Relaxed structures: Fm-3m KF(100) on R-3m RbSmSe2(10-14)

11 cells of KF(100) on 4 of RbSmSe2(10-14), with [013] along [1-210]; the film is strained by +4.7% and −0.1% in the plane and −0.6% along its normal. The learned potential PET-MAD placed the film on the substrate, for up to three pairs of terminations. DFT then relaxed up to 6 Å on each side of the interface, with the rest of the substrate held and the rest of the film rigid, and the same atoms of each slab alone.

The interface (77 F, 77 K, 24 Rb, 48 Se and 24 Sm atoms), relaxed in r2SCAN+rVV10:
250
Lattice="-8.578 0 0 -4.289 -18.6629 0 0 0 48" pbc="T T F"
Se -8.577 -16.325 6.65
Se -4.288 -16.325 6.65
Rb -10.718 -9.796 6.676
Rb -6.429 -9.796 6.676
Se -8.577 -6.993 6.65
Se -4.288 -6.993 6.65
Rb -6.429 -0.465 6.676
Rb -2.14 -0.465 6.676
Sm -10.724 -14.531 7.118
Sm -6.435 -14.531 7.118
Se -8.579 -12.533 7.094
Se -4.29 -12.533 7.094
Sm -6.435 -5.2 7.118
Sm -2.146 -5.2 7.118
Se -8.579 -3.202 7.094
Se -4.29 -3.202 7.094
Rb -8.579 -17.196 9.937
Rb -4.29 -17.196 9.937
Se -10.723 -14.455 9.864
Se -6.434 -14.455 9.864
Rb -8.579 -7.865 9.937
Rb -4.29 -7.865 9.937
Se -6.434 -5.124 9.864
Se -2.146 -5.124 9.864
Sm -8.579 -12.458 9.963
Sm -4.291 -12.458 9.963
Sm -8.579 -3.127 9.963
Sm -4.291 -3.127 9.963
Se -10.725 -10.532 10.175
Se -6.436 -10.532 10.175
Se -6.436 -1.2 10.175
Se -2.147 -1.2 10.175
Se -8.578 -12.586 12.858
Se -4.289 -12.586 12.858
Se -8.578 -3.255 12.858
Se -4.289 -3.255 12.858
Rb -10.723 -15.245 13.062
Rb -6.434 -15.245 13.062
Sm -10.723 -10.58 13.062
Sm -6.433 -10.58 13.062
Rb -6.434 -5.914 13.062
Rb -2.144 -5.914 13.062
Sm -6.434 -1.248 13.062
Sm -2.144 -1.248 13.062
Se -8.578 -17.905 13.267
Se -4.289 -17.905 13.267
Se -8.578 -8.573 13.267
Se -4.289 -8.573 13.267
Se -10.723 -10.615 16.006
Se -6.434 -10.615 16.006
Se -6.433 -1.283 16.006
Se -2.144 -1.283 16.006
Sm -8.578 -17.94 16.21
Sm -4.289 -17.94 16.21
Rb -8.578 -13.274 16.21
Rb -4.289 -13.274 16.21
Sm -8.578 -8.608 16.21
Sm -4.289 -8.608 16.21
Rb -8.578 -3.943 16.21
Rb -4.289 -3.943 16.21
Se -10.723 -15.934 16.415
Se -6.434 -15.934 16.415
Se -6.434 -6.602 16.415
Se -2.144 -6.602 16.415
Se -4.3 -17.993 19.137
Se -4.282 -8.671 19.15
Se -8.585 -18.012 19.166
Se -8.577 -8.657 19.152
Sm -10.706 -16.02 19.338
Sm -6.474 -16.018 19.339
Rb -10.699 -11.293 19.346
Rb -6.465 -11.295 19.338
Sm -6.42 -6.651 19.337
Rb -6.432 -2.025 19.331
Se -4.305 -13.987 19.398
Sm -2.145 -6.66 19.388
Rb -2.142 -2.023 19.391
Se -8.597 -14.015 19.535
Se -8.58 -4.68 19.52
Se -4.278 -4.664 19.53
Sm -4.335 -13.902 22.146
Se -6.394 -6.68 22.225
Se -10.803 -15.971 22.281
Se -6.399 -15.963 22.285
Se -2.136 -6.665 22.374
Rb -8.506 -0.01 22.444
Sm -8.648 -13.977 22.482
Sm -8.546 -4.685 22.451
Sm -4.33 -4.588 22.488
Rb -8.502 -18.563 22.61
Rb -8.432 -9.325 22.567
Rb -4.239 -9.221 22.564
Se -6.44 -2.648 22.632
Se -10.788 -12.038 22.682
Se -6.45 -12.048 22.679
Se -2.119 -2.715 22.76
F -8.413 -5.195 24.694
F -8.836 -14.309 24.774
F -4.612 -4.665 24.769
K -6.168 -6.841 25.409
K -10.144 -16.845 25.52
F -7.459 -9.252 25.529
K -2.243 -4.828 25.546
K -4.167 -1.747 25.521
F -7.694 -17.888 25.562
K -6.488 -15.295 25.553
K -8.141 -11.824 25.58
K -10.037 -8.652 25.584
F -3.932 -8.1 25.628
K -7.76 -2.89 25.607
K -11.594 -13.533 25.657
K -4.776 -10.516 25.662
F -6.799 -0.552 25.739
K -5.12 -18.506 25.755
F -4.028 -16.056 25.774
F -5.548 -12.93 25.921
F -10.713 -11.065 25.939
F -1.648 -2.315 26.023
K -7.612 -17.839 28.219
F -10.07 -16.865 28.246
K -7.23 -9.32 28.185
F -9.736 -8.359 28.213
K -3.75 -7.684 28.189
F -6.246 -6.718 28.181
F -2.656 -5.1 28.191
F -7.691 -3.417 28.23
F -4.309 -1.772 28.228
F -5.044 -18.61 28.328
K -4.063 -16.067 28.298
F -6.659 -15.326 28.26
K -9.093 -14.392 28.31
F -11.582 -13.58 28.3
F -8.162 -11.884 28.265
F -4.732 -10.203 28.302
K -8.717 -5.902 28.312
K -5.184 -4.271 28.265
K -6.77 -0.741 28.28
K -5.62 -12.776 28.362
K -10.72 -11.011 28.369
K -1.706 -2.498 28.409
K -5.041 -18.657 30.903
F -7.575 -17.809 30.903
K -10.11 -16.961 30.903
F -4.066 -16.112 30.903
K -6.601 -15.264 30.903
F -9.135 -14.416 30.903
K -11.669 -13.567 30.903
F -5.626 -12.719 30.903
K -8.16 -11.871 30.903
F -10.695 -11.023 30.903
K -4.651 -10.174 30.903
F -7.186 -9.326 30.903
K -9.72 -8.477 30.903
F -3.676 -7.629 30.903
K -6.211 -6.781 30.903
F -8.745 -5.933 30.903
K -2.701 -5.084 30.903
F -5.236 -4.236 30.903
K -7.77 -3.388 30.903
F -1.727 -2.539 30.903
K -4.261 -1.691 30.903
F -6.796 -0.843 30.903
F -5.041 -18.657 33.525
K -7.575 -17.809 33.525
F -10.11 -16.961 33.525
K -4.066 -16.112 33.525
F -6.601 -15.264 33.525
K -9.135 -14.416 33.525
F -11.669 -13.567 33.525
K -5.626 -12.719 33.525
F -8.16 -11.871 33.525
K -10.695 -11.023 33.525
F -4.651 -10.174 33.525
K -7.186 -9.326 33.525
F -9.72 -8.477 33.525
K -3.676 -7.629 33.525
F -6.211 -6.781 33.525
K -8.745 -5.933 33.525
F -2.701 -5.084 33.525
K -5.236 -4.236 33.525
F -7.77 -3.388 33.525
K -1.727 -2.539 33.525
F -4.261 -1.691 33.525
K -6.796 -0.843 33.525
K -5.041 -18.657 36.147
F -7.575 -17.809 36.147
K -10.11 -16.961 36.147
F -4.066 -16.112 36.147
K -6.601 -15.264 36.147
F -9.135 -14.416 36.147
K -11.669 -13.567 36.147
F -5.626 -12.719 36.147
K -8.16 -11.871 36.147
F -10.695 -11.023 36.147
K -4.651 -10.174 36.147
F -7.186 -9.326 36.147
K -9.72 -8.477 36.147
F -3.676 -7.629 36.147
K -6.211 -6.781 36.147
F -8.745 -5.933 36.147
K -2.701 -5.084 36.147
F -5.236 -4.236 36.147
K -7.77 -3.388 36.147
F -1.727 -2.539 36.147
K -4.261 -1.691 36.147
F -6.796 -0.843 36.147
F -5.043 -18.656 38.785
K -7.566 -17.8 38.772
F -10.112 -16.959 38.785
K -4.057 -16.104 38.772
F -6.603 -15.263 38.785
K -9.125 -14.407 38.772
F -11.672 -13.566 38.785
K -5.616 -12.711 38.772
F -8.163 -11.87 38.785
K -10.685 -11.014 38.772
F -4.654 -10.173 38.785
K -7.176 -9.317 38.772
F -9.722 -8.476 38.785
K -3.667 -7.621 38.772
F -6.213 -6.78 38.785
K -8.736 -5.924 38.772
F -2.704 -5.083 38.785
K -5.226 -4.227 38.772
F -7.773 -3.386 38.785
K -1.717 -2.531 38.772
F -4.264 -1.69 38.785
K -6.786 -0.834 38.772
K -5.041 -18.657 41.396
F -7.578 -17.81 41.376
K -10.11 -16.96 41.396
F -4.068 -16.114 41.376
K -6.601 -15.263 41.396
F -9.137 -14.417 41.376
K -11.669 -13.567 41.396
F -5.628 -12.72 41.376
K -8.16 -11.87 41.396
F -10.697 -11.024 41.376
K -4.651 -10.174 41.396
F -7.188 -9.327 41.376
K -9.72 -8.477 41.396
F -3.679 -7.63 41.376
K -6.211 -6.78 41.396
F -8.747 -5.934 41.376
K -2.701 -5.084 41.396
F -5.238 -4.237 41.376
K -7.77 -3.387 41.396
F -1.729 -2.54 41.376
K -4.261 -1.69 41.396
F -6.798 -0.844 41.376

The strained slab of Fm-3m KF(100) alone (77 F and 77 K atoms), relaxed in r2SCAN+rVV10:
154
Lattice="-8.578 0 0 -4.289 -18.6629 0 0 0 28.8" pbc="T T F"
F -7.594 -17.835 6.547
K -10.128 -16.989 6.529
F -4.088 -16.14 6.548
K -6.62 -15.289 6.522
F -9.154 -14.443 6.547
K -11.683 -13.593 6.523
F -5.643 -12.749 6.548
K -8.174 -11.899 6.531
K -4.668 -10.202 6.532
F -7.205 -9.357 6.549
K -9.738 -8.507 6.534
K -6.226 -6.811 6.53
K -2.713 -5.108 6.533
K -7.784 -3.415 6.531
K -4.276 -1.717 6.533
K -0.769 -0.022 6.529
F -10.712 -11.052 6.551
F -3.694 -7.658 6.552
F -8.762 -5.962 6.552
F -5.254 -4.264 6.552
F -1.745 -2.568 6.551
F -6.812 -0.871 6.551
F -10.126 -16.989 9.146
F -11.686 -13.599 9.143
F -8.174 -11.902 9.144
F -4.669 -10.207 9.148
F -9.737 -8.509 9.148
F -6.225 -6.812 9.149
F -2.718 -5.116 9.149
F -7.788 -3.418 9.149
F -4.277 -1.72 9.148
F -0.769 -0.025 9.145
K -7.583 -17.839 9.161
K -4.079 -16.137 9.158
F -6.614 -15.295 9.151
K -9.145 -14.447 9.157
K -5.637 -12.755 9.158
K -10.711 -11.057 9.161
K -7.2 -9.359 9.159
K -3.69 -7.662 9.16
K -8.758 -5.965 9.16
K -5.247 -4.268 9.16
K -1.739 -2.569 9.161
K -6.807 -0.872 9.161
F -7.585 -17.842 11.785
K -10.119 -16.994 11.785
F -4.075 -16.146 11.785
K -6.61 -15.297 11.785
F -9.144 -14.449 11.785
K -11.679 -13.601 11.785
F -5.635 -12.752 11.785
K -8.169 -11.904 11.785
F -10.704 -11.056 11.785
K -4.66 -10.208 11.785
F -7.195 -9.359 11.785
K -9.729 -8.511 11.785
F -3.686 -7.663 11.785
K -6.22 -6.814 11.785
F -8.754 -5.966 11.785
K -2.711 -5.118 11.785
F -5.245 -4.269 11.785
K -7.78 -3.421 11.785
F -1.736 -2.573 11.785
K -4.271 -1.724 11.785
F -6.805 -0.876 11.785
K -0.761 -0.028 11.785
K -7.585 -17.842 14.406
F -10.119 -16.994 14.406
K -4.075 -16.146 14.406
F -6.61 -15.297 14.406
K -9.144 -14.449 14.406
F -11.679 -13.601 14.406
K -5.635 -12.752 14.406
F -8.169 -11.904 14.406
K -10.704 -11.056 14.406
F -4.66 -10.208 14.406
K -7.195 -9.359 14.406
F -9.729 -8.511 14.406
K -3.686 -7.663 14.406
F -6.22 -6.814 14.406
K -8.754 -5.966 14.406
F -2.711 -5.118 14.406
K -5.245 -4.269 14.406
F -7.78 -3.421 14.406
K -1.736 -2.573 14.406
F -4.271 -1.724 14.406
K -6.805 -0.876 14.406
F -0.761 -0.028 14.406
F -7.585 -17.842 17.029
K -10.119 -16.994 17.029
F -4.075 -16.146 17.029
K -6.61 -15.297 17.029
F -9.144 -14.449 17.029
K -11.679 -13.601 17.029
F -5.635 -12.752 17.029
K -8.169 -11.904 17.029
F -10.704 -11.056 17.029
K -4.66 -10.208 17.029
F -7.195 -9.359 17.029
K -9.729 -8.511 17.029
F -3.686 -7.663 17.029
K -6.22 -6.814 17.029
F -8.754 -5.966 17.029
K -2.711 -5.118 17.029
F -5.245 -4.269 17.029
K -7.78 -3.421 17.029
F -1.736 -2.573 17.029
K -4.271 -1.724 17.029
F -6.805 -0.876 17.029
K -0.761 -0.028 17.029
K -7.575 -17.834 19.654
F -10.122 -16.993 19.667
K -4.066 -16.137 19.654
F -6.612 -15.296 19.667
K -9.135 -14.441 19.654
F -11.681 -13.6 19.667
K -5.625 -12.744 19.654
F -8.172 -11.903 19.667
K -10.694 -11.047 19.654
F -4.663 -10.206 19.667
K -7.185 -9.351 19.654
F -9.732 -8.51 19.667
K -3.676 -7.654 19.654
F -6.222 -6.813 19.667
K -8.745 -5.957 19.654
F -2.713 -5.117 19.667
K -5.236 -4.261 19.654
F -7.782 -3.42 19.667
K -1.726 -2.564 19.654
F -4.273 -1.723 19.667
K -6.795 -0.867 19.654
F -0.764 -0.027 19.667
F -7.587 -17.844 22.258
K -10.119 -16.994 22.278
F -4.078 -16.147 22.258
K -6.61 -15.297 22.278
F -9.146 -14.45 22.258
K -11.679 -13.6 22.278
F -5.637 -12.754 22.258
K -8.17 -11.904 22.278
F -10.706 -11.057 22.258
K -4.66 -10.207 22.278
F -7.197 -9.361 22.258
K -9.729 -8.51 22.278
F -3.688 -7.664 22.258
K -6.22 -6.814 22.278
F -8.757 -5.967 22.258
K -2.711 -5.117 22.278
F -5.247 -4.271 22.258
K -7.78 -3.42 22.278
F -1.738 -2.574 22.258
K -4.271 -1.724 22.278
F -6.807 -0.877 22.258
K -0.761 -0.027 22.278
